Relaxed crystal structures

SnSF2 (P3m1), relaxed in r2SCAN+rVV10:
{"group": "P3m1", "cell": {"a": 3.82, "c": 5.315}, "sites": [["Sn", "1a", 0, 0, 0], ["S", "1b", "1/3", "2/3", 0.2371], ["F", "1a", 0, 0, 0.6397], ["F", "1c", "2/3", "1/3", 0.8847]]}

SnSF2 (P3121), relaxed in r2SCAN+rVV10:
{"group": "P3_121", "cell": {"a": 5.561, "c": 15.112}, "sites": [["Sn", "6c", 0.3148, -0.0298, 0.0871], ["S", "3a", 0.0521, 0, "1/3"], ["S", "3b", 0.5548, 0, "5/6"], ["F", "6c", 0.373, 0.6267, 0.3223], ["F", "6c", 0.3032, 0.3933, 0.8273]]}

SnSF2 (P21/m), relaxed in r2SCAN+rVV10:
{"group": "P2_1/m", "cell": {"a": 5.814, "b": 3.698, "c": 6.525, "beta": 91.18}, "sites": [["Sn", "2e", 0.2168, 0.25, 0.1221], ["S", "2e", 0.0649, 0.25, 0.7628], ["F", "2e", 0.3835, 0.75, 0.0426], ["F", "2e", 0.4189, 0.25, 0.3533]]}

SnSF2 (P1), relaxed in r2SCAN+rVV10:
{"group": "P1", "cell": {"a": 6.649, "b": 6.426, "c": 27.621, "alpha": 79.31, "beta": 95.31, "gamma": 121.87}, "sites": [["Sn", "1a", 0, 0, 0.291], ["Sn", "1a", 1.2945, 1.0145, 0.5123], ["Sn", "1a", -0.0957, 0.1113, 0.0936], ["Sn", "1a", 0.3778, 0.6991, 0.3534], ["Sn", "1a", 0.6818, 0.326, 0.2769], ["Sn", "1a", 0.8331, 0.1347, 0.4271], ["Sn", "1a", 0.3293, 0.9579, 0.1745], ["Sn", "1a", 0.5433, 0.6716, 0.5627], ["Sn", "1a", 0.6568, 0.455, 0.0446], ["Sn", "1a", 0.6695, 0.6061, 0.884], ["Sn", "1a", 0.0022, 0.2729, 0.8844], ["Sn", "1a", 0.3362, 0.9399, 0.8841], ["S", "1a", 0.0012, 0.5631, 0.9376], ["S", "1a", 0.6697, 0.8975, 0.937], ["S", "1a", 0.3347, 0.2271, 0.9372], ["S", "1a", 0.3346, 0.6484, 0.8318], ["S", "1a", 0.6698, 0.3174, 0.8309], ["S", "1a", 0.0044, 0.9828, 0.8311], ["S", "1a", 0.2977, 0.5048, 0.7125], ["S", "1a", 0.2258, 0.9727, 0.6777], ["S", "1a", 0.716, 0.0608, 0.7289], ["S", "1a", 0.6623, 0.7442, 0.7067], ["S", "1a", 0.5884, 0.2105, 0.6708], ["S", "1a", 0.1718, 0.658, 0.6546], ["F", "1a", -0.0359, 0.1663, 0.3397], ["F", "1a", 0.6691, 0.7255, 0.3081], ["F", "1a", 0.0832, 0.8071, 0.3432], ["F", "1a", 1.0195, 0.8513, 0.2372], ["F", "1a", 0.3256, 0.2901, 0.2802], ["F", "1a", 0.8848, 0.1805, 0.2422], ["F", "1a", 1.05, 0.8798, 0.5625], ["F", "1a", 0.5369, 0.0326, 0.563], ["F", "1a", 0.2484, 0.6722, 0.5194], ["F", "1a", 0.5397, 0.1564, 0.4609], ["F", "1a", 0.0829, 0.9666, 0.4562], ["F", "1a", 0.7196, 0.8914, 0.5008], ["F", "1a", 0.1488, 0.2428, 0.0437], ["F", "1a", 0.4841, 0.23, 0.1069], ["F", "1a", 0.6655, 0.0964, 0.0421], ["F", "1a", -0.0453, 0.4532, 0.0876], ["F", "1a", 0.6645, -0.0353, 0.1456], ["F", "1a", 0.1278, 0.1572, 0.1483], ["F", "1a", 0.649, 0.7754, 0.412], ["F", "1a", 0.5486, 0.2851, 0.2017], ["F", "1a", 0.548, 0.0781, 0.3644], ["F", "1a", 0.4351, 0.9387, 0.2794], ["F", "1a", 0.3867, 0.3584, 0.5174], ["F", "1a", 0.8172, 0.7674, 0.0897]]}

SnSF2 (I-4m2), relaxed in r2SCAN+rVV10:
{"group": "I-4m2", "cell": {"a": 4.033, "c": 18.071}, "sites": [["Sn", "2a", 0, 0, 0], ["Sn", "2c", 0, 0.5, 0.25], ["S", "4e", 0, 0, 0.3272], ["F", "4e", 0, 0, 0.104], ["F", "4f", 0, 0.5, 0.0013]]}

SnSF2 (P-1), relaxed in r2SCAN+rVV10:
{"group": "P-1", "cell": {"a": 7.197, "b": 15.764, "c": 14.014, "alpha": 77.56, "beta": 92.54, "gamma": 96.33}, "sites": [["Sn", "1a", 0, 0, 0], ["Sn", "1d", 0.5, 0, 0], ["Sn", "2i", 0.7995, 0.2002, 0.0011], ["Sn", "2i", 0.2998, 0.2, -0.0012], ["Sn", "2i", 0.6009, 0.4004, -0.0034], ["Sn", "2i", 0.0995, 0.4001, 0.0015], ["Sn", "2i", 0.1485, 0.9361, 0.6152], ["Sn", "2i", 0.5734, 0.1185, 0.5997], ["Sn", "2i", 0.971, 0.3255, 0.6043], ["Sn", "2i", 0.3439, 0.5298, 0.6051], ["Sn", "2i", 0.7359, 0.7376, 0.6103], ["S", "2i", 0.0386, 0.1137, 0.1088], ["S", "2i", 0.5352, 0.1117, 0.108], ["S", "2i", 0.8353, 0.3134, 0.1081], ["S", "2i", 0.3406, 0.3132, 0.1066], ["S", "2i", 0.6385, 0.5118, 0.1071], ["S", "2i", 0.1356, 0.5125, 0.1101], ["S", "2i", 0.4376, 0.7139, 0.1099], ["S", "2i", 0.9373, 0.7123, 0.1073], ["S", "2i", 0.2367, 0.9119, 0.1085], ["S", "2i", 0.7413, 0.9138, 0.1078], ["F", "1b", 0, 0, 0.5], ["F", "1h", 0.5, 0.5, 0.5], ["F", "2i", 0.4049, 0.2057, 0.5151], ["F", "2i", 0.7787, 0.3863, 0.5072], ["F", "2i", 0.7153, 0.1239, 0.475], ["F", "2i", 0.0858, 0.2955, 0.4845], ["F", "2i", 0.3671, 0.0296, 0.5619], ["F", "2i", 0.7788, 0.2198, 0.6041], ["F", "2i", 0.1447, 0.4395, 0.5634], ["F", "2i", 0.5539, 0.6304, 0.5954], ["F", "2i", 0.9222, 0.8474, 0.5975], ["F", "2i", 0.0822, 0.0177, 0.6849], ["F", "2i", 0.4578, 0.141, 0.7076], ["F", "2i", 0.8536, 0.3708, 0.6971], ["F", "2i", 0.1863, 0.5716, 0.6843], ["F", "2i", 0.5649, 0.7885, 0.6733], ["F", "2i", 0.2402, 0.8516, 0.7165], ["F", "2i", 0.708, 0.0223, 0.6541], ["F", "2i", 0.1549, 0.2602, 0.6755], ["F", "2i", 0.4657, 0.4436, 0.6916], ["F", "2i", 0.874, 0.6691, 0.7089]]}

SnSF2 (P1), relaxed in r2SCAN+rVV10:
{"group": "P1", "cell": {"a": 6.529, "b": 7.412, "c": 24.707, "alpha": 93.97, "beta": 89.48, "gamma": 91.4}, "sites": [["Sn", "1a", 0, 0, 0.059], ["Sn", "1a", 0.3143, 0.5271, 0.1957], ["Sn", "1a", -0.1811, 0.0565, 0.3516], ["Sn", "1a", 0.2716, 0.572, 0.4542], ["Sn", "1a", 0.4798, 0.262, 0.0555], ["Sn", "1a", 0.4884, 0.7339, 0.0564], ["Sn", "1a", 0.8362, 0.7925, 0.2026], ["Sn", "1a", -0.18, 0.2624, 0.1994], ["Sn", "1a", 0.3628, 0.3141, 0.3346], ["Sn", "1a", 0.7939, 0.8297, 0.4912], ["Sn", "1a", -0.29, 0.2903, 0.4975], ["Sn", "1a", 0.21, 0.6916, 0.8533], ["Sn", "1a", 0.2107, 0.1947, 0.8547], ["Sn", "1a", 0.7132, 0.942, 0.8557], ["Sn", "1a", 0.7126, 0.4425, 0.8541], ["S", "1a", 0.8764, 0.6787, 0.7951], ["S", "1a", 0.8774, 0.1766, 0.7965], ["S", "1a", 0.3858, 0.9319, 0.7969], ["S", "1a", 0.3788, 0.429, 0.7954], ["S", "1a", 0.5425, 0.2095, 0.9133], ["S", "1a", 0.5416, 0.7034, 0.9128], ["S", "1a", 0.0425, 0.4575, 0.9127], ["S", "1a", 0.0467, 0.954, 0.911], ["S", "1a", 1.0239, 0.6795, 0.6184], ["S", "1a", 0.2187, 0.7789, 0.6787], ["S", "1a", 0.5101, 0.8102, 0.6472], ["S", "1a", 0.527, 1.0483, 0.6083], ["S", "1a", 0.6154, 0.2648, 0.6611], ["S", "1a", 0.9308, 0.2759, 0.6681], ["S", "1a", 1.062, 0.4039, 0.6045], ["F", "1a", 0.2374, 0.0304, 0.1072], ["F", "1a", 0.8402, 0.1801, 0.1068], ["F", "1a", 0.8601, 0.8256, 0.1062], ["F", "1a", 0.7708, 0.9824, 0.009], ["F", "1a", 0.1428, 0.7991, 0.0202], ["F", "1a", 0.1335, 0.1882, 0.0179], ["F", "1a", 0.5358, 0.5475, 0.2481], ["F", "1a", 0.1767, 0.7315, 0.2333], ["F", "1a", 0.189, 0.3529, 0.246], ["F", "1a", 0.0818, 0.4804, 0.1483], ["F", "1a", 0.4642, 0.3382, 0.1491], ["F", "1a", 0.4502, 0.6981, 0.1461], ["F", "1a", 0.1179, 0.1221, 0.3508], ["F", "1a", 0.7913, 0.2521, 0.4109], ["F", "1a", 0.8613, 0.8804, 0.4065], ["F", "1a", 0.519, 1.0344, 0.3518], ["F", "1a", -0.1514, 0.862, 0.2953], ["F", "1a", -0.2066, 0.2411, 0.2989], ["F", "1a", 1.0072, 0.4657, 0.4777], ["F", "1a", 0.3815, 0.5612, 0.5263], ["F", "1a", 0.5738, 0.0274, 0.4756], ["F", "1a", 0.1734, 0.5413, 0.3772], ["F", "1a", 0.3765, 0.324, 0.4301], ["F", "1a", 0.5381, 0.6647, 0.4288], ["F", "1a", 0.6808, 0.5011, 0.0539], ["F", "1a", 0.3006, 0.4964, 0.054], ["F", "1a", 0.0134, 0.0371, 0.2027], ["F", "1a", 0.6302, 0.0235, 0.205], ["F", "1a", 0.153, -0.1909, 0.47], ["F", "1a", 0.9355, 0.0959, 0.5071]]}

SnSF2 (P1), relaxed in r2SCAN+rVV10:
{"group": "P1", "cell": {"a": 6.462, "b": 6.48, "c": 37.729, "alpha": 85.48, "beta": 93.71, "gamma": 119.21}, "sites": [["Sn", "1a", 0, 0, 0.045], ["Sn", "1a", 0.6424, 0.2989, 0.132], ["Sn", "1a", 0.2474, 0.6968, 0.2157], ["Sn", "1a", -0.1045, 0.0616, 0.304], ["Sn", "1a", 0.5346, 0.3953, 0.3893], ["Sn", "1a", 0.1953, 0.7157, 0.476], ["Sn", "1a", 0.6976, 0.4034, 0.0204], ["Sn", "1a", 0.2733, 0.5849, 0.0888], ["Sn", "1a", 0.9113, 0.9474, 0.1714], ["Sn", "1a", 0.5428, 0.3698, 0.2541], ["Sn", "1a", 0.2489, 0.7513, 0.3539], ["Sn", "1a", -0.0847, 0.1269, 0.4341], ["Sn", "1a", 0.5006, 0.3191, 0.5004], ["Sn", "1a", 0.2848, -0.1309, 0.7469], ["Sn", "1a", -0.0488, 0.202, 0.7473], ["Sn", "1a", 0.6179, 0.5351, 0.7473], ["Sn", "1a", 0.3171, -0.1867, 0.9021], ["Sn", "1a", -0.0174, 0.1461, 0.9027], ["Sn", "1a", 0.6485, 0.4794, 0.902], ["S", "1a", -0.0577, -0.1168, 0.7092], ["S", "1a", 0.2773, 0.5482, 0.7089], ["S", "1a", 0.6109, 0.2166, 0.7089], ["S", "1a", 0.6243, -0.1455, 0.7853], ["S", "1a", -0.0403, 0.5222, 0.7852], ["S", "1a", 0.2926, 0.1878, 0.7853], ["S", "1a", -0.0249, -0.173, 0.8644], ["S", "1a", 0.3067, 0.4925, 0.8641], ["S", "1a", 0.6439, 0.1606, 0.8641], ["S", "1a", 0.6538, -0.2024, 0.9404], ["S", "1a", -0.009, 0.4664, 0.9406], ["S", "1a", 0.3266, 0.1345, 0.9402], ["S", "1a", 0.0558, 0.166, 0.5709], ["S", "1a", 0.7087, 1.0424, 0.5688], ["S", "1a", 0.5446, 0.6729, 0.5868], ["S", "1a", -0.2176, 0.566, 0.5822], ["S", "1a", 0.1617, 0.1732, 0.6256], ["S", "1a", -0.0483, 0.5977, 0.6323], ["S", "1a", 0.2595, -0.0833, 0.6284], ["F", "1a", 0.1892, 0.8873, 0.0773], ["F", "1a", -0.0187, 0.1457, 0.0869], ["F", "1a", 0.7153, 0.689, 0.0553], ["F", "1a", 0.767, 0.0812, 0.0196], ["F", "1a", 1.0186, 0.8477, 0.0037], ["F", "1a", 0.282, 0.2969, 0.031], ["F", "1a", 0.7058, 0.277, 0.1824], ["F", "1a", 0.7288, 0.6411, 0.1359], ["F", "1a", 0.3192, 0.2396, 0.1345], ["F", "1a", 0.613, 0.2825, 0.079], ["F", "1a", 0.6098, -0.0206, 0.1318], ["F", "1a", 0.9928, 0.4485, 0.1255], ["F", "1a", 0.2912, 0.6256, 0.2655], ["F", "1a", 0.3494, 1.0301, 0.2265], ["F", "1a", -0.076, 0.6607, 0.2197], ["F", "1a", 0.1995, 0.7997, 0.1668], ["F", "1a", 0.1795, 0.3762, 0.2063], ["F", "1a", 0.5815, 0.7812, 0.2048], ["F", "1a", -0.008, 0.921, 0.3463], ["F", "1a", 0.0186, 0.3605, 0.3268], ["F", "1a", 0.5788, 0.9778, 0.3227], ["F", "1a", 0.7955, 0.2032, 0.2622], ["F", "1a", 0.7684, 0.7569, 0.283], ["F", "1a", 0.2017, 0.1379, 0.2836], ["F", "1a", 1.2134, 0.5679, 0.4342], ["F", "1a", 0.5714, 0.7165, 0.3858], ["F", "1a", 0.1839, 0.2553, 0.395], ["F", "1a", 0.4936, 0.3876, 0.3383], ["F", "1a", 0.4471, 0.0532, 0.3928], ["F", "1a", 0.8663, 0.4744, 0.3898], ["F", "1a", 0.4385, 0.6399, 0.4988], ["F", "1a", 0.176, 0.8479, 0.5193], ["F", "1a", -0.0919, 0.4156, 0.488], ["F", "1a", 0.0041, 0.8269, 0.4443], ["F", "1a", 0.1546, 0.1991, 0.4784], ["F", "1a", 0.4768, 1.0316, 0.4668], ["F", "1a", 1.0323, 0.5076, 0.0448], ["F", "1a", 0.5655, 0.4339, 0.4423]]}

SnF3 (P-1), relaxed in r2SCAN+rVV10:
{"group": "P-1", "cell": {"a": 4.843, "b": 5.17, "c": 4.812, "alpha": 102.5, "beta": 87.05, "gamma": 103.5}, "sites": [["Sn", "1a", 0, 0, 0], ["Sn", "1h", 0.5, 0.5, 0.5], ["F", "2i", 0.1809, 0.2292, 0.6144], ["F", "2i", 0.2484, 0.4896, 0.187], ["F", "2i", 0.3796, 0.8121, 0.7511]]}

SnSF2 (P4/nmm), relaxed in r2SCAN+rVV10:
{"group": "P4/nmm", "origin": 2, "cell": {"a": 9.361, "c": 7.335}, "sites": [["Sn", "8i", 0.25, 0.5631, 0.1726], ["S", "8i", 0.25, 0.5526, 0.8283], ["F", "8i", 0.25, 0.5299, 0.4288], ["F", "8j", 0.1, 0.1, 0.1511]]}

SnSF2 (I-4), relaxed in r2SCAN+rVV10:
{"group": "I-4", "cell": {"a": 9.001, "c": 7.008}, "sites": [["Sn", "8g", 0.1892, 0.0179, 0.196], ["S", "8g", 0.2129, 0.0196, 0.8393], ["F", "8g", 0.1869, 1.0897, 0.4559], ["F", "8g", 0.3761, 0.1541, 0.1911]]}

SnSF2 (P4/nmm), relaxed in r2SCAN:
{"group": "P4/nmm", "origin": 2, "cell": {"a": 9.424, "c": 7.445}, "sites": [["Sn", "8i", 0.25, 0.5623, 0.1691], ["S", "8i", 0.25, 0.5547, 0.8299], ["F", "8i", 0.25, 0.5294, 0.4214], ["F", "8j", 0.0995, 0.0995, 0.1475]]}

SnSF2 (P-1), relaxed in r2SCAN+rVV10:
{"group": "P-1", "cell": {"a": 7.051, "b": 7.403, "c": 9.757, "alpha": 110.9, "beta": 91.81, "gamma": 96.57}, "sites": [["Sn", "2i", 0.027, 0.2933, 0.351], ["Sn", "2i", 0.0965, 0.2482, 0.7428], ["Sn", "2i", 0.3572, 0.5148, 0.144], ["S", "2i", 0.2309, 0.9682, 0.7514], ["S", "2i", 0.2458, 0.8184, 0.281], ["S", "2i", 0.3127, 0.2419, 0.2228], ["F", "2i", 0.0728, 0.5366, 0.7589], ["F", "2i", 0.1142, 0.1995, 0.5187], ["F", "2i", 0.1482, 0.3985, 0.968], ["F", "2i", 0.1634, 0.5627, 0.4988], ["F", "2i", 0.3751, 0.3698, 0.7412], ["F", "2i", 0.472, 0.6597, 0.0081]]}

SnSF2 (P-6m2), relaxed in r2SCAN+rVV10:
{"group": "P-6m2", "cell": {"a": 8.147, "c": 4.082}, "sites": [["Sn", "3j", 0.165, 0.835, 0], ["S", "3j", 0.8262, 0.1738, 0], ["F", "3j", 0.4382, 0.5618, 0], ["F", "3k", 0.1953, 0.8047, 0.5]]}
